Relaxed structures from a DFT study of Pd on Sc's site at the superlattice intrinsic stacking fault on (111) in Al3Sc (Pm-3m)

They can include metastable forms and reference structures, such as a clean host or a free molecule. Learned potentials proposed many of the starting structures, and made any amorphous part.

A guest at one site (Al90PdSc29), relaxed in r2SCAN:
120
Lattice="8.6692 -5.0052 0 0 10.0104 0 -2.8897 -1.6684 23.5511" pbc="T T T"
Sc 5.772 -3.339 1.212
Al 1.438 -0.834 1.209
Al 4.328 -0.835 1.207
Al 7.218 -0.836 1.208
Al -0.007 1.667 1.209
Sc 2.884 1.669 1.209
Al 5.773 1.667 1.207
Al 1.438 4.171 1.207
Al 4.327 4.171 1.207
Al 7.217 4.17 1.205
Sc -0.008 6.673 1.212
Al 2.882 6.673 1.208
Al 7.218 -4.175 3.573
Sc 2.881 -1.672 3.567
Al 5.769 -1.67 3.575
Al 1.437 0.833 3.571
Al 4.325 0.831 3.573
Al 7.213 0.832 3.574
Sc -0.01 3.335 3.567
Al 2.88 3.335 3.573
Sc 5.77 3.335 3.565
Al 1.436 5.836 3.575
Al 4.325 5.836 3.574
Al -0.009 8.343 3.573
Al 4.322 -2.506 5.941
Al 7.215 -2.504 5.94
Sc -0.009 -0.002 5.941
Al 2.877 -0.008 5.931
Sc 5.764 -0.001 5.944
Al 1.429 2.501 5.931
Al 4.329 2.503 5.932
Al 7.21 2.503 5.941
Al -0.012 5.001 5.941
Sc 2.878 4.997 5.944
Al 5.769 4.997 5.941
Al 1.436 7.505 5.94
Sc 5.769 -3.337 8.32
Al 1.442 -0.836 8.289
Al 4.311 -0.836 8.293
Al 7.206 -0.83 8.284
Al -0.006 1.671 8.289
Sc 2.877 1.664 8.305
Al 5.762 1.68 8.29
Al 1.429 4.156 8.293
Al 4.333 4.155 8.29
Al 7.217 4.17 8.278
Sc -0.008 6.67 8.32
Al 2.881 6.661 8.284
Al 7.323 -4.193 10.638
Sc 2.876 -1.728 10.635
Al 7.116 0.813 10.64
Sc -0.062 3.36 10.635
Sc 5.82 3.364 10.638
Al 4.259 5.761 10.64
Al 0.028 8.443 10.638
Al 5.73 -1.549 10.653
Al 1.444 0.837 10.696
Al 4.299 0.846 10.713
Al 2.879 3.305 10.713
Al 1.521 5.741 10.653
Sc 5.786 -3.311 12.939
Sc 0.023 6.671 12.939
Al 2.888 -3.454 12.977
Al -1.331 -0.765 12.974
Al 1.443 -0.735 12.968
Al 4.318 -0.719 12.977
Al 0.082 1.622 12.968
Al 5.87 1.602 12.978
Al 1.534 4.104 12.977
Al -1.55 4.233 12.977
Al 4.319 4.287 12.978
Pd 3.455 1.998 13.176
Al 1.487 0.862 15.225
Al 4.356 -4.167 15.313
Al 0.023 -1.661 15.305
Sc 2.886 -1.708 15.324
Al 5.761 -1.654 15.299
Al 4.326 0.829 15.31
Al -1.43 0.856 15.305
Al 2.878 3.337 15.31
Sc -0.039 3.358 15.324
Sc 5.815 3.361 15.326
Al 1.445 5.821 15.299
Al -1.434 5.861 15.313
Al 2.889 0.009 17.649
Al 1.45 2.502 17.649
Al 5.787 -4.996 17.67
Al 1.444 -2.499 17.674
Al 4.34 -2.499 17.677
Sc 0.005 0.006 17.661
Sc 5.784 0.005 17.66
Al -1.445 2.505 17.674
Al 4.334 2.506 17.657
Al 0.003 5.013 17.677
Sc 2.893 5.012 17.66
Al -1.436 7.514 17.67
Al 2.891 -3.335 20.037
Sc 5.781 -3.334 20.035
Al -1.444 -0.83 20.035
Al 1.444 -0.83 20.034
Al 4.333 -0.831 20.033
Al 0.001 1.671 20.034
Sc 2.889 1.671 20.015
Al 5.779 1.672 20.033
Al -1.445 4.176 20.037
Al 1.444 4.173 20.033
Al 4.334 4.174 20.033
Sc 0 6.678 20.035
Al 4.331 -4.171 22.397
Al -0.002 -1.666 22.394
Sc 2.888 -1.668 22.399
Al 5.776 -1.665 22.397
Al -1.447 0.836 22.394
Al 1.442 0.836 22.393
Al 4.333 0.836 22.393
Sc -0.004 3.34 22.399
Al 2.888 3.34 22.393
Sc 5.777 3.339 22.397
Al -1.449 5.841 22.397
Al 1.443 5.84 22.397

A guest at one site (Al90PdSc29), relaxed in r2SCAN:
120
Lattice="8.6692 -5.0052 0 0 10.0104 0 -2.8897 -1.6684 23.5511" pbc="T T T"
Sc 5.779 -3.333 1.209
Al 1.446 -0.832 1.213
Al 4.336 -0.831 1.211
Al 7.225 -0.831 1.211
Al -0.001 1.673 1.213
Sc 2.891 1.673 1.197
Al 5.78 1.672 1.211
Al 1.445 4.175 1.211
Al 4.335 4.175 1.211
Al 7.223 4.173 1.214
Sc 0 6.676 1.209
Al 2.89 6.678 1.211
Al 7.227 -4.168 3.569
Sc 2.892 -1.665 3.567
Al 5.782 -1.662 3.57
Al 1.445 0.838 3.564
Al 4.338 0.837 3.567
Al 7.226 0.838 3.569
Sc 0.001 3.342 3.567
Al 2.891 3.344 3.567
Sc 5.781 3.341 3.567
Al 1.449 5.843 3.57
Al 4.336 5.844 3.569
Al 0.001 8.348 3.569
Al 4.337 -2.496 5.927
Al 7.229 -2.496 5.924
Sc 0.004 0.006 5.936
Al 2.894 0.004 5.925
Sc 5.783 0.005 5.94
Al 1.448 2.51 5.925
Al 4.34 2.509 5.926
Al 7.228 2.508 5.925
Al 0.004 5.009 5.927
Sc 2.893 5.01 5.94
Al 5.783 5.01 5.925
Al 1.45 7.514 5.924
Sc 5.789 -3.329 8.283
Al 1.457 -0.829 8.278
Al 4.335 -0.831 8.282
Al 7.239 -0.83 8.281
Al 0.008 1.681 8.278
Sc 2.897 1.676 8.284
Al 5.787 1.683 8.28
Al 1.445 4.175 8.282
Al 4.348 4.175 8.28
Al 7.228 4.176 8.281
Sc 0.009 6.683 8.283
Al 2.898 6.689 8.281
Al 7.301 -4.205 10.617
Sc 2.896 -1.658 10.64
Al 5.787 -1.58 10.621
Al 1.383 0.802 10.617
Al 4.414 0.801 10.621
Al 7.163 0.801 10.623
Sc 0.009 3.342 10.64
Sc 5.79 3.346 10.64
Al 2.898 3.427 10.621
Al 1.523 5.806 10.621
Al 4.272 5.807 10.623
Al 0.006 8.43 10.617
Sc 5.785 -3.328 12.946
Sc 2.902 1.679 12.941
Sc 0.008 6.679 12.946
Al 2.894 -3.412 12.972
Al -1.357 -0.78 12.973
Al 1.373 -0.779 12.973
Al 4.412 -0.781 12.97
Al 0.01 1.583 12.973
Al 5.792 1.595 12.973
Al -1.51 4.217 12.972
Al 1.527 4.217 12.97
Al 4.275 4.224 12.973
Al 4.367 -4.169 15.322
Sc 2.926 -1.677 15.294
Al 5.805 -1.681 15.325
Al 4.32 0.834 15.321
Al 2.88 3.329 15.321
Sc 5.756 3.327 15.293
Sc 0.008 3.377 15.294
Al -1.43 5.872 15.322
Al 1.444 5.872 15.325
Al 0.01 -1.598 15.364
Al -1.382 0.813 15.364
Al 1.413 0.819 15.351
Al 5.841 -5.007 17.662
Al 4.348 -2.499 17.672
Al 1.416 -2.417 17.662
Al 2.813 0.004 17.659
Sc 5.788 0.004 17.661
Al -1.388 2.44 17.662
Al 1.407 2.439 17.659
Al 4.338 2.508 17.676
Al 0.007 5.02 17.672
Sc 2.895 5.016 17.661
Al -1.419 7.567 17.662
Pd -0.152 -0.084 18.214
Al 2.88 -3.321 20.023
Sc 5.755 -3.32 20.043
Al 4.326 -0.828 20.021
Sc 2.919 1.689 20.045
Al 5.786 1.671 20.03
Al -1.439 4.16 20.023
Al 1.443 4.165 20.021
Al 4.337 4.18 20.03
Sc 0 6.649 20.043
Al -1.499 -0.862 20.116
Al 1.464 -0.83 20.052
Al 0.01 1.688 20.052
Al 4.329 -4.166 22.4
Al -0.001 -1.674 22.399
Sc 2.893 -1.665 22.405
Al 5.779 -1.663 22.396
Al -1.453 0.841 22.399
Al 1.45 0.84 22.392
Al 4.335 0.836 22.399
Sc 0.002 3.343 22.405
Al 2.889 3.341 22.399
Sc 5.768 3.333 22.418
Al -1.446 5.837 22.4
Al 1.446 5.841 22.396

A guest at one site (Al90PdSc29), relaxed in r2SCAN:
120
Lattice="8.6692 -5.0052 0 0 10.0104 0 -2.8897 -1.6684 23.5511" pbc="T T T"
Sc 5.796 -3.322 1.223
Al 1.46 -0.822 1.219
Al 4.344 -0.822 1.21
Al 7.242 -0.821 1.213
Al 0.015 1.68 1.219
Sc 2.905 1.68 1.211
Al 5.796 1.678 1.19
Al 1.457 4.178 1.21
Al 4.349 4.185 1.19
Al 7.245 4.186 1.2
Sc 0.018 6.685 1.223
Al 2.907 6.687 1.213
Sc 5.793 3.348 3.543
Al 7.242 -4.162 3.577
Sc 2.904 -1.659 3.573
Al 5.792 -1.656 3.581
Al 1.459 0.846 3.579
Al 4.35 0.843 3.573
Al 7.235 0.844 3.576
Sc 0.013 3.349 3.573
Al 2.902 3.35 3.573
Al 1.459 5.848 3.581
Al 4.346 5.848 3.576
Al 0.014 8.358 3.577
Al 4.344 -2.492 5.938
Al 7.237 -2.493 5.938
Al 2.9 0.007 5.937
Al 1.453 2.513 5.937
Al 4.346 2.512 5.928
Al 7.234 2.513 5.932
Al 0.011 5.013 5.938
Al 5.79 5.013 5.932
Al 1.457 7.519 5.938
Sc 0.012 0.01 5.953
Sc 5.789 0.009 5.951
Sc 2.9 5.014 5.951
Sc 5.789 -3.329 8.301
Al 1.462 -0.83 8.289
Al 4.336 -0.831 8.292
Al 7.241 -0.83 8.29
Al 0.009 1.687 8.289
Sc 2.901 1.678 8.295
Al 5.79 1.685 8.289
Al 1.446 4.176 8.292
Al 4.351 4.177 8.289
Al 7.227 4.176 8.292
Sc 0.009 6.683 8.301
Al 2.899 6.691 8.29
Al 7.303 -4.206 10.637
Al 5.782 -1.578 10.638
Al 1.387 0.804 10.638
Al 4.404 0.804 10.638
Al 7.156 0.801 10.638
Sc 5.787 3.345 10.65
Al 2.895 3.417 10.638
Al 1.521 5.802 10.638
Al 4.269 5.802 10.638
Al 0.006 8.433 10.637
Sc 2.896 -1.664 10.653
Sc 0.004 3.345 10.653
Al 2.893 -3.418 12.98
Sc 5.78 -3.333 12.965
Al -1.376 -0.791 12.983
Al 1.374 -0.787 12.982
Al 4.406 -0.788 12.982
Al 0.002 1.588 12.982
Al 5.779 1.595 12.984
Sc 2.891 1.673 12.99
Al -1.516 4.219 12.98
Al 1.518 4.214 12.982
Al 4.268 4.213 12.984
Sc 0 6.677 12.965
Al 4.343 -4.168 15.328
Al -0.006 -1.676 15.331
Sc 2.887 -1.675 15.31
Al 5.777 -1.675 15.327
Al -1.458 0.837 15.331
Al 1.446 0.838 15.334
Al 4.325 0.84 15.347
Sc -0.01 3.343 15.31
Al 2.888 3.331 15.347
Sc 5.773 3.336 15.327
Al 1.435 5.845 15.327
Al -1.441 5.85 15.328
Al 2.904 -0.024 17.65
Al 1.428 2.532 17.65
Al 5.767 -5.009 17.694
Al 1.438 -2.495 17.687
Al 4.338 -2.486 17.692
Sc -0.028 -0.013 17.667
Sc 5.814 -0.01 17.665
Al -1.444 2.498 17.687
Al 0.014 5.005 17.692
Sc 2.896 5.045 17.665
Al -1.457 7.504 17.694
Al 4.3 2.486 17.754
Pd 2.482 1.436 19.661
Al 2.899 -3.336 20.041
Sc 5.777 -3.322 20.048
Al -1.438 -0.827 20.049
Al 4.304 -0.751 20.049
Al 1.499 4.108 20.049
Al -1.442 4.184 20.041
Sc 0.009 6.669 20.048
Al 1.444 -0.855 20.052
Al -0.021 1.683 20.052
Al 5.718 1.683 20.057
Al 4.313 4.115 20.057
Al 1.505 0.872 22.333
Al 4.352 -4.171 22.403
Al 0.027 -1.651 22.396
Sc 2.904 -1.695 22.41
Al 5.774 -1.645 22.401
Al -1.42 0.854 22.396
Al 4.324 0.877 22.352
Al 2.918 3.311 22.352
Sc -0.019 3.368 22.41
Sc 5.825 3.366 22.417
Al 1.459 5.828 22.401
Al -1.439 5.859 22.403

A guest at one site (Al90PdSc29), relaxed in r2SCAN:
120
Lattice="8.6692 -5.0052 0 0 10.0104 0 -2.8897 -1.6684 23.5511" pbc="T T T"
Al 7.265 4.198 1.133
Sc 5.756 -3.32 1.21
Al 1.473 -0.855 1.247
Al 4.34 -0.823 1.204
Al 7.23 -0.841 1.198
Al -0.006 1.708 1.247
Sc 2.922 1.69 1.211
Al 5.796 1.685 1.195
Al 1.455 4.175 1.204
Al 4.355 4.182 1.195
Sc 0 6.65 1.21
Al 2.884 6.687 1.198
Al 7.232 -4.164 3.553
Sc 2.904 -1.665 3.578
Al 5.786 -1.658 3.57
Al 1.458 0.845 3.565
Al 4.349 0.845 3.567
Al 7.228 0.845 3.565
Al 2.903 3.349 3.567
Sc 5.792 3.348 3.56
Sc 0.007 3.353 3.578
Al 1.455 5.845 3.57
Al 4.343 5.842 3.565
Al 0.007 8.35 3.553
Al 4.34 -2.497 5.934
Al 7.23 -2.495 5.93
Sc 0.005 0.006 5.924
Al 2.897 0.006 5.931
Sc 5.786 0.005 5.94
Al 1.451 2.51 5.931
Al 4.344 2.511 5.926
Al 7.226 2.51 5.928
Al 0.005 5.012 5.934
Sc 2.894 5.013 5.94
Al 5.784 5.008 5.928
Al 1.451 7.514 5.93
Sc 5.783 -3.332 8.291
Al 1.455 -0.834 8.282
Al 4.33 -0.833 8.288
Al 7.235 -0.832 8.285
Al 0.003 1.682 8.282
Sc 2.893 1.673 8.291
Al 5.782 1.682 8.28
Al 1.441 4.171 8.288
Al 4.344 4.171 8.28
Al 7.218 4.17 8.281
Sc 0.003 6.679 8.291
Al 2.894 6.687 8.285
Al 7.292 -4.211 10.625
Al 5.777 -1.583 10.626
Al 1.37 0.794 10.626
Al 4.405 0.795 10.624
Al 7.151 0.796 10.626
Sc 5.778 3.339 10.645
Al 2.888 3.422 10.624
Al 1.514 5.799 10.626
Al 4.262 5.799 10.626
Al -0.004 8.425 10.625
Sc 2.887 -1.666 10.652
Sc -0.002 3.338 10.652
Sc 2.879 1.665 12.947
Al 2.886 -3.422 12.976
Sc 5.772 -3.334 12.951
Al -1.389 -0.799 12.982
Al 1.364 -0.794 12.976
Al 4.399 -0.79 12.974
Al -0.009 1.583 12.976
Al 5.774 1.595 12.98
Al -1.524 4.215 12.976
Al 1.512 4.21 12.974
Al 4.265 4.208 12.98
Sc -0.004 6.671 12.951
Al 4.335 -4.17 15.317
Al -0.014 -1.682 15.322
Sc 2.877 -1.673 15.312
Al 5.768 -1.678 15.313
Al -1.467 0.834 15.322
Al 1.44 0.835 15.312
Al 4.314 0.838 15.318
Sc -0.013 3.333 15.312
Al 2.879 3.322 15.318
Sc 5.767 3.333 15.348
Al -1.447 5.844 15.317
Al 1.428 5.84 15.313
Al 5.767 -5.007 17.697
Al 1.43 -2.503 17.677
Al 4.322 -2.511 17.675
Sc -0.011 -0.003 17.664
Al 2.879 -0.001 17.668
Sc 5.766 -0.007 17.653
Al -1.456 2.495 17.677
Al 1.436 2.499 17.668
Al 4.316 2.495 17.688
Al -0.017 5.003 17.675
Sc 2.874 5.002 17.653
Al -1.455 7.502 17.697
Al 2.901 -3.353 20.037
Sc 5.769 -3.301 20.03
Al 1.42 -0.844 20.043
Al 4.322 -0.824 20.037
Sc 2.849 1.648 20.024
Al -0.024 1.657 20.043
Al -1.456 4.194 20.037
Al 1.445 4.16 20.037
Sc 0.023 6.652 20.03
Al -1.506 -0.866 20.109
Al 5.757 1.705 20.082
Al 4.352 4.138 20.082
Al 4.376 -4.247 22.392
Al 0.028 -1.676 22.388
Sc 2.899 -1.674 22.392
Al 5.776 -1.662 22.396
Al 1.444 0.837 22.389
Al -1.44 0.867 22.388
Al 4.359 0.9 22.38
Al 2.956 3.33 22.38
Sc -0.003 3.352 22.392
Al 1.446 5.838 22.396
Al -1.493 5.918 22.392
Pd -2.47 -1.423 22.805

A guest at one site (Al90PdSc29), relaxed in r2SCAN:
120
Lattice="8.6692 -5.0052 0 0 10.0104 0 -2.8897 -1.6684 23.5511" pbc="T T T"
Sc 5.784 -3.336 1.213
Al 1.449 -0.832 1.21
Al 4.339 -0.832 1.21
Al 7.229 -0.832 1.209
Al 0.005 1.67 1.211
Sc 2.895 1.672 1.211
Al 5.784 1.67 1.209
Al 1.45 4.174 1.208
Al 4.339 4.174 1.209
Al 7.228 4.173 1.208
Sc 0.003 6.676 1.213
Al 2.894 6.677 1.209
Al 7.234 -4.171 3.576
Sc 2.897 -1.669 3.569
Al 5.786 -1.666 3.576
Al 1.454 0.836 3.574
Al 4.341 0.835 3.574
Al 7.23 0.836 3.575
Sc 0.006 3.339 3.568
Al 2.896 3.338 3.574
Sc 5.786 3.339 3.567
Al 1.452 5.84 3.577
Al 4.341 5.839 3.575
Al 0.006 8.346 3.576
Al 4.343 -2.502 5.942
Al 7.237 -2.501 5.942
Sc 0.013 0.002 5.946
Al 2.899 -0.005 5.933
Sc 5.786 0.002 5.943
Al 1.45 2.505 5.933
Al 4.35 2.506 5.933
Al 7.231 2.507 5.942
Al 0.01 5.003 5.943
Sc 2.899 5.001 5.946
Al 5.791 5.002 5.943
Al 1.457 7.509 5.942
Sc 5.792 -3.338 8.321
Al 1.469 -0.831 8.291
Al 4.339 -0.834 8.294
Al 7.233 -0.832 8.278
Al 0.02 1.68 8.292
Sc 2.905 1.667 8.307
Al 5.787 1.677 8.291
Al 1.449 4.159 8.295
Al 4.352 4.159 8.291
Al 7.243 4.178 8.288
Sc 0.013 6.678 8.321
Al 2.9 6.665 8.285
Al 7.331 -4.19 10.64
Sc 2.902 -1.723 10.636
Al 5.751 -1.564 10.639
Al 7.125 0.816 10.641
Sc -0.039 3.365 10.641
Sc 5.84 3.364 10.635
Al 1.519 5.767 10.64
Al 4.335 0.839 10.696
Al 1.482 0.85 10.715
Al 2.899 3.309 10.714
Al 4.257 5.745 10.655
Al 0.047 8.465 10.654
Sc 5.752 -3.334 12.941
Sc -0.012 6.703 12.941
Al 2.89 -3.448 12.978
Al -1.343 -0.77 12.978
Al 1.461 -0.715 12.979
Al 4.336 -0.732 12.969
Al -0.093 1.607 12.979
Al 5.696 1.622 12.97
Al 4.242 4.11 12.98
Al -1.561 4.244 12.975
Al 1.454 4.297 12.978
Pd 2.318 2.017 13.173
Al 4.289 0.865 15.228
Al 4.331 -4.186 15.299
Al 0.014 -1.651 15.301
Sc 2.889 -1.705 15.326
Al 5.752 -1.658 15.306
Al 1.452 0.833 15.306
Al -1.46 0.858 15.316
Al 2.898 3.339 15.313
Sc -0.04 3.365 15.324
Sc 5.814 3.361 15.327
Al 1.421 5.848 15.316
Al -1.464 5.865 15.305
Al 2.888 0.014 17.649
Al 4.326 2.505 17.65
Al 5.775 -4.996 17.678
Al 1.439 -2.495 17.679
Al 4.335 -2.496 17.675
Sc -0.006 0.008 17.662
Sc 5.773 0.009 17.661
Al -1.456 2.512 17.672
Al 1.443 2.509 17.657
Al -0.009 5.019 17.672
Sc 2.884 5.015 17.662
Al -1.447 7.513 17.674
Al 2.89 -3.331 20.038
Sc 5.78 -3.33 20.036
Al -1.445 -0.828 20.038
Al 1.445 -0.828 20.034
Al 4.333 -0.828 20.034
Al -0.001 1.674 20.034
Sc 2.891 1.674 20.016
Al 5.778 1.675 20.034
Al -1.446 4.178 20.036
Al 1.444 4.177 20.034
Al 4.334 4.176 20.033
Sc -0.001 6.681 20.036
Al 4.336 -4.168 22.399
Al 0.003 -1.663 22.397
Sc 2.893 -1.665 22.399
Al 5.781 -1.663 22.397
Al -1.442 0.839 22.397
Al 1.446 0.838 22.394
Al 4.337 0.84 22.395
Sc 0.002 3.342 22.398
Al 2.893 3.343 22.394
Sc 5.782 3.341 22.4
Al -1.443 5.844 22.398
Al 1.448 5.843 22.398

A guest at one site (Al90PdSc29), relaxed in r2SCAN:
120
Lattice="8.6692 -5.0052 0 0 10.0104 0 -2.8897 -1.6684 23.5511" pbc="T T T"
Sc 5.783 -3.331 1.214
Al 1.449 -0.828 1.211
Al 4.338 -0.828 1.213
Al 7.229 -0.828 1.214
Al 0.004 1.675 1.211
Sc 2.892 1.674 1.213
Al 5.782 1.673 1.213
Al 1.448 4.177 1.213
Al 4.337 4.176 1.213
Al 7.227 4.176 1.208
Sc 0.004 6.679 1.214
Al 2.895 6.68 1.214
Al 7.225 -4.167 3.574
Sc 2.889 -1.664 3.574
Al 5.779 -1.662 3.574
Al 1.445 0.838 3.572
Al 4.336 0.837 3.574
Al 7.224 0.838 3.573
Sc 0 3.34 3.574
Al 2.89 3.342 3.574
Sc 5.78 3.341 3.574
Al 1.447 5.842 3.574
Al 4.334 5.843 3.573
Al 0.001 8.346 3.574
Al 4.33 -2.499 5.939
Al 7.225 -2.499 5.937
Sc -0.002 0.003 5.947
Al 2.888 0 5.938
Sc 5.777 0.002 5.947
Al 1.441 2.506 5.938
Al 4.335 2.507 5.935
Al 7.219 2.506 5.936
Al -0.002 5.005 5.939
Sc 2.887 5.007 5.947
Al 5.777 5.004 5.936
Al 1.445 7.512 5.937
Sc 5.778 -3.337 8.296
Al 1.447 -0.837 8.299
Al 4.324 -0.835 8.302
Al 7.228 -0.834 8.299
Al -0.004 1.677 8.299
Sc 2.888 1.671 8.296
Al 5.776 1.676 8.288
Al 1.436 4.167 8.302
Al 4.336 4.17 8.288
Al 7.217 4.17 8.29
Sc -0.004 6.678 8.296
Al 2.889 6.683 8.299
Al 7.288 -4.22 10.63
Al 5.774 -1.57 10.627
Al 1.353 0.785 10.629
Al 4.406 0.795 10.628
Al 7.143 0.797 10.629
Al 2.888 3.424 10.628
Al 1.524 5.791 10.627
Al 4.259 5.793 10.629
Al -0.014 8.427 10.63
Sc 2.883 -1.667 10.682
Sc -0.006 3.336 10.682
Sc 5.774 3.337 10.66
Sc 5.772 -3.282 12.926
Sc 2.847 1.647 12.924
Sc 0.04 6.646 12.926
Al 2.918 -3.439 12.989
Al -1.473 -0.847 13.037
Al 1.338 -0.804 12.99
Al 4.402 -0.759 12.988
Al -0.03 1.566 12.99
Al 5.769 1.687 13.018
Al 1.54 4.197 12.988
Al 4.342 4.158 13.018
Al -1.523 4.252 12.989
Al 4.389 -4.232 15.31
Al 0.001 -1.686 15.31
Sc 2.896 -1.67 15.304
Al 5.778 -1.667 15.318
Al 1.448 0.84 15.309
Al -1.463 0.85 15.31
Al 4.356 0.916 15.307
Sc -0.001 3.348 15.304
Al 2.968 3.32 15.307
Al 1.442 5.843 15.318
Al -1.474 5.923 15.31
Pd 6.134 3.545 15.723
Al 4.37 2.527 17.626
Al 5.775 -4.961 17.719
Al 1.446 -2.49 17.672
Al 4.345 -2.507 17.665
Sc 0.031 0.022 17.664
Al 2.909 0.023 17.662
Sc 5.785 -0.022 17.667
Al -1.437 2.503 17.672
Al 1.471 2.513 17.662
Al -0.002 5.022 17.665
Sc 2.87 5.027 17.667
Al -1.412 7.487 17.719
Al 2.899 -3.326 20.038
Al -1.43 -0.822 20.033
Al 1.456 -0.82 20.034
Al 4.342 -0.822 20.035
Al 0.015 1.677 20.034
Sc 2.904 1.68 20.04
Al 5.79 1.677 20.022
Al -1.435 4.179 20.038
Al 1.456 4.177 20.035
Al 4.344 4.181 20.022
Sc 5.789 -3.318 20.052
Sc 0.017 6.678 20.052
Al 4.343 -4.163 22.404
Al 0.008 -1.659 22.403
Sc 2.898 -1.659 22.398
Al 5.787 -1.658 22.405
Al -1.436 0.842 22.403
Al 1.452 0.842 22.401
Al 4.342 0.843 22.401
Sc 0.009 3.345 22.398
Al 2.897 3.344 22.401
Sc 5.787 3.345 22.383
Al -1.437 5.848 22.404
Al 1.454 5.846 22.405

A guest at one site (Al90PdSc29), relaxed in r2SCAN:
120
Lattice="8.6692 -5.0052 0 0 10.0104 0 -2.8897 -1.6684 23.5511" pbc="T T T"
Sc 5.781 -3.338 1.213
Al 1.447 -0.836 1.217
Al 4.337 -0.837 1.216
Al 7.229 -0.836 1.219
Al 0.002 1.669 1.216
Sc 2.893 1.669 1.199
Al 5.782 1.669 1.216
Al 1.449 4.171 1.214
Al 4.336 4.171 1.214
Al 7.225 4.17 1.218
Sc 0.002 6.672 1.213
Al 2.892 6.672 1.213
Al 7.227 -4.17 3.573
Sc 2.892 -1.666 3.571
Al 5.782 -1.664 3.576
Al 1.445 0.836 3.569
Al 4.339 0.836 3.573
Al 7.226 0.837 3.575
Sc 0.002 3.34 3.573
Al 2.892 3.342 3.571
Sc 5.782 3.34 3.572
Al 1.449 5.841 3.574
Al 4.336 5.842 3.573
Al 0.001 8.346 3.574
Al 4.335 -2.494 5.933
Al 7.228 -2.495 5.929
Sc 0.003 0.007 5.942
Al 2.893 0.006 5.93
Sc 5.781 0.007 5.947
Al 1.446 2.511 5.931
Al 4.339 2.511 5.931
Al 7.226 2.509 5.931
Al 0.003 5.011 5.932
Sc 2.892 5.012 5.945
Al 5.782 5.012 5.931
Al 1.448 7.515 5.929
Sc 5.785 -3.325 8.29
Al 1.454 -0.825 8.286
Al 4.331 -0.827 8.289
Al 7.236 -0.825 8.287
Al 0.005 1.685 8.285
Sc 2.894 1.681 8.29
Al 5.784 1.687 8.288
Al 1.442 4.179 8.288
Al 4.345 4.179 8.287
Al 7.225 4.18 8.288
Sc 0.005 6.687 8.288
Al 2.894 6.693 8.288
Al 7.297 -4.199 10.624
Sc 2.891 -1.652 10.649
Al 5.782 -1.572 10.628
Al 1.378 0.808 10.624
Al 4.409 0.809 10.629
Al 7.159 0.809 10.632
Sc 0.004 3.348 10.646
Al 2.893 3.433 10.628
Sc 5.785 3.353 10.648
Al 1.516 5.814 10.631
Al 4.266 5.814 10.63
Al 0.001 8.435 10.628
Sc 2.895 1.686 12.949
Al 2.889 -3.405 12.982
Sc 5.779 -3.319 12.951
Al -1.362 -0.771 12.986
Al 1.365 -0.769 12.987
Al 4.406 -0.774 12.978
Al 0.003 1.591 12.978
Al 5.786 1.603 12.983
Al -1.517 4.227 12.976
Al 1.521 4.225 12.975
Al 4.269 4.231 12.979
Sc 0.002 6.69 12.964
Al 4.362 -4.164 15.326
Sc 2.919 -1.67 15.301
Al 5.795 -1.668 15.327
Al 4.309 0.841 15.327
Al 2.875 3.336 15.326
Sc 5.751 3.335 15.301
Sc 0 3.381 15.297
Al -1.436 5.877 15.332
Al 1.439 5.875 15.334
Al 0.001 -1.584 15.396
Al -1.397 0.833 15.371
Al 1.402 0.835 15.364
Al 5.87 -4.997 17.671
Al 1.459 -2.495 17.67
Al 4.341 -2.496 17.681
Al 2.805 0.006 17.672
Sc 5.775 0.005 17.667
Al -1.397 2.449 17.665
Al 1.399 2.449 17.664
Al 4.332 2.508 17.682
Al 0.003 5.016 17.674
Sc 2.9 5.01 17.667
Al -1.452 7.518 17.669
Pd 0.009 -0.427 18.158
Al 2.887 -3.34 20.039
Sc 5.756 -3.32 20.049
Al 4.331 -0.829 20.032
Al 0.004 1.63 19.984
Sc 2.919 1.686 20.049
Al 5.788 1.664 20.039
Al -1.437 4.153 20.025
Al 1.442 4.153 20.026
Al 4.344 4.176 20.032
Sc 0.003 6.644 20.047
Al -1.488 -0.846 20.097
Al 1.496 -0.845 20.1
Al 4.336 -4.174 22.406
Al 0.003 -1.68 22.405
Sc 2.903 -1.676 22.419
Al 5.787 -1.671 22.401
Al -1.444 0.832 22.391
Al 1.452 0.833 22.393
Al 4.339 0.832 22.406
Sc 0.004 3.328 22.399
Al 2.889 3.333 22.401
Sc 5.774 3.33 22.417
Al -1.442 5.83 22.401
Al 1.448 5.829 22.4
